Relaxed crystal structures

HfTa5Mo6 (Immm), relaxed in r2SCAN:
{"group": "Immm", "cell": {"a": 4.566, "b": 6.462, "c": 13.703}, "sites": [["Hf", "2a", 0, 0, 0], ["Ta", "2d", 0.5, 0, 0.5], ["Ta", "4i", 0, 0, 0.3331], ["Ta", "4j", 0.5, 0, 0.1667], ["Mo", "4h", 0, 0.245, 0.5], ["Mo", "8l", 0, 0.2524, 0.1686]]}

HfTa5Mo6 (Immm), relaxed in PBEsol:
{"group": "Immm", "cell": {"a": 4.536, "b": 6.417, "c": 13.611}, "sites": [["Hf", "2a", 0, 0, 0], ["Ta", "2d", 0.5, 0, 0.5], ["Ta", "4i", 0, 0, 0.3332], ["Ta", "4j", 0.5, 0, 0.1668], ["Mo", "4h", 0, 0.2455, 0.5], ["Mo", "8l", 0, 0.2522, 0.1684]]}
